Relaxed point defects in TiV3Ni12 (P4/mmm)

Each is one defect in a periodic cell, named by the atoms that it adds and removes. Nearby atoms may have rearranged, and its site needn't be the most stable one. Unless it was free, the lattice is the bulk crystal's, which may come from another functional.

One Ti vacancy (Ni48Ti3V12), relaxed in r2SCAN:
63
Lattice="-9.9143 0 0 0 -9.9143 0 4.9571 4.9571 7.1617" pbc="T T T"
Ni 0 -7.537 0
V -7.446 -7.446 0
Ni -4.957 -7.433 0
V -2.469 -7.446 0
Ni -7.433 -4.957 0
Ti -4.957 -4.957 0
Ni -2.481 -4.957 0
Ti 0 -4.957 0
V -7.446 -2.469 0
Ni -4.957 -2.481 0
V -2.469 -2.469 0
Ni 0 -2.377 0
Ni -7.537 0 0
Ti -4.957 0 0
Ni -2.377 0 0
Ni -6.206 -6.206 1.816
Ni -3.709 -6.206 1.816
Ni -1.249 -6.209 1.812
Ni 1.249 -6.209 1.812
Ni -6.206 -3.709 1.816
Ni -3.709 -3.709 1.816
Ni -1.249 -3.705 1.812
Ni 1.249 -3.705 1.812
Ni -6.209 -1.249 1.812
Ni -3.705 -1.249 1.812
Ni -1.233 -1.233 1.822
Ni 1.233 -1.233 1.822
Ni -6.209 1.249 1.812
Ni -3.705 1.249 1.812
Ni -1.233 1.233 1.822
Ni 1.233 1.233 1.822
V 0 -7.439 3.572
Ni -4.957 -4.957 3.581
V -2.482 -4.957 3.59
Ni 0 -4.957 3.581
V 2.482 -4.957 3.59
V -4.957 -2.482 3.59
Ni -2.479 -2.479 3.581
V 0 -2.475 3.572
Ni 2.479 -2.479 3.581
V -7.439 0 3.572
Ni -4.957 0 3.581
V -2.475 0 3.572
Ni 0 0 3.581
V -4.957 2.482 3.59
Ni -2.479 2.479 3.581
Ni 2.479 2.479 3.581
Ni -6.19 -6.19 5.34
Ni -3.724 -6.19 5.34
Ni -1.252 -6.206 5.35
Ni 1.252 -6.206 5.35
Ni -6.19 -3.724 5.34
Ni -3.724 -3.724 5.34
Ni -1.252 -3.709 5.35
Ni 1.252 -3.709 5.35
Ni -6.206 -1.252 5.35
Ni -3.709 -1.252 5.35
Ni -1.248 -1.248 5.346
Ni 1.248 -1.248 5.346
Ni -1.248 1.248 5.346
Ni 1.248 1.248 5.346
Ni -6.206 1.252 5.35
Ni -3.709 1.252 5.35

One V vacancy (Ni48Ti4V11), relaxed in r2SCAN:
63
Lattice="-9.9143 0 0 0 -9.9143 0 4.9571 4.9571 7.1617" pbc="T T T"
V -7.442 -7.436 0.014
Ni -4.957 -7.436 0.002
V -2.472 -7.436 0.014
Ni 0 -7.436 0.011
Ni -7.436 -4.957 0
Ni -2.479 -4.957 0
Ti 0 -4.96 0.009
Ni -7.436 0 0
Ni -2.479 0 0
Ti 0 0.003 0.009
Ni -1.239 -8.656 1.807
Ni 1.239 -8.656 1.807
Ni -6.206 -6.206 1.818
Ni -3.708 -6.206 1.818
Ni -1.239 -6.216 1.807
Ni 1.239 -6.216 1.807
Ni -6.205 -3.705 1.814
Ni -3.709 -3.705 1.814
Ni -1.25 -3.707 1.814
Ni 1.25 -3.707 1.814
Ni -6.205 -1.252 1.814
Ni -3.709 -1.252 1.814
Ni -1.25 -1.251 1.814
Ni 1.25 -1.251 1.814
Ni -6.206 1.249 1.818
Ni -3.708 1.249 1.818
Ni -4.957 -4.954 3.581
V -2.468 -4.966 3.581
Ni 0 -4.989 3.581
V 2.468 -4.966 3.581
Ni -7.435 -2.479 3.581
V -4.957 -2.479 3.581
Ni -2.48 -2.479 3.581
V 0 -2.479 3.581
Ni -4.957 -0.003 3.581
V -2.468 0.008 3.581
Ni 0 0.032 3.581
V 2.468 0.008 3.581
V -4.957 2.479 3.581
Ni -2.437 2.479 3.581
Ni 2.437 2.479 3.581
Ni -6.206 -6.206 5.344
Ni -3.708 -6.206 5.344
Ni -6.205 -3.705 5.347
Ni -3.709 -3.705 5.347
Ni -1.25 -3.707 5.348
Ni 1.25 -3.707 5.348
Ni -6.205 -1.252 5.347
Ni -3.709 -1.252 5.347
Ni -1.25 -1.251 5.348
Ni 1.25 -1.251 5.348
Ni -6.206 1.249 5.344
Ni -3.708 1.249 5.344
Ni -1.239 1.259 5.355
Ni 1.239 1.259 5.355
Ni -1.239 3.699 5.355
Ni 1.239 3.699 5.355
V -2.472 2.479 7.148
V 2.472 2.479 7.148
Ti 0 -4.96 7.152
Ti 0 0.003 7.152
Ni -4.957 2.479 7.159
Ni 0 2.479 7.151

One Ni vacancy (Ni47Ti4V12), relaxed in r2SCAN:
63
Lattice="-9.9143 0 0 0 -9.9143 0 4.9571 4.9571 7.1617" pbc="T T T"
V -7.436 -7.436 0.017
V -2.479 -7.436 0
Ti -4.957 -4.957 0
Ni -2.479 -4.959 0.007
Ti 0 -4.957 0
V -7.436 -2.479 0
Ni -4.959 -2.479 0.007
Ni 0.002 -2.479 0.007
Ti -4.957 0 0
Ni -2.479 0.002 0.007
Ti 0 0 0
Ni -6.22 -6.22 1.83
Ni -3.712 -6.209 1.82
Ni -1.245 -6.209 1.82
Ni 1.263 -6.22 1.83
Ni -6.209 -3.712 1.82
Ni -3.709 -3.709 1.818
Ni -1.248 -3.709 1.818
Ni 1.251 -3.712 1.82
Ni -6.209 -1.245 1.82
Ni -3.709 -1.248 1.818
Ni -1.248 -1.248 1.818
Ni 1.251 -1.245 1.82
Ni -6.22 1.263 1.83
Ni -3.712 1.251 1.82
Ni -1.245 1.251 1.82
Ni 1.263 1.263 1.83
Ni -4.966 -4.966 3.581
V -2.479 -4.96 3.581
Ni 0.009 -4.966 3.581
V 2.479 -5.008 3.581
V -4.96 -2.479 3.581
Ni -2.479 -2.479 3.581
V 0.003 -2.479 3.581
Ni 2.479 -2.479 3.581
Ni -4.966 0.009 3.581
V -2.479 0.003 3.581
Ni 0.009 0.009 3.581
V 2.479 0.051 3.581
V -5.008 2.479 3.581
Ni -2.479 2.479 3.581
V 0.051 2.479 3.581
Ni -6.22 -6.22 5.332
Ni -3.712 -6.209 5.341
Ni -1.245 -6.209 5.341
Ni 1.263 -6.22 5.332
Ni -6.209 -3.712 5.341
Ni -3.709 -3.709 5.343
Ni -1.248 -3.709 5.343
Ni 1.251 -3.712 5.341
Ni -6.209 -1.245 5.341
Ni -3.709 -1.248 5.343
Ni -1.248 -1.248 5.343
Ni 1.251 -1.245 5.341
Ni -6.22 1.263 5.332
Ni -3.712 1.251 5.341
Ni -1.245 1.251 5.341
Ni 1.263 1.263 5.332
V 2.479 2.479 7.145
Ni -2.479 -4.959 7.155
Ni -4.959 -2.479 7.155
Ni 0.002 -2.479 7.155
Ni -2.479 0.002 7.155
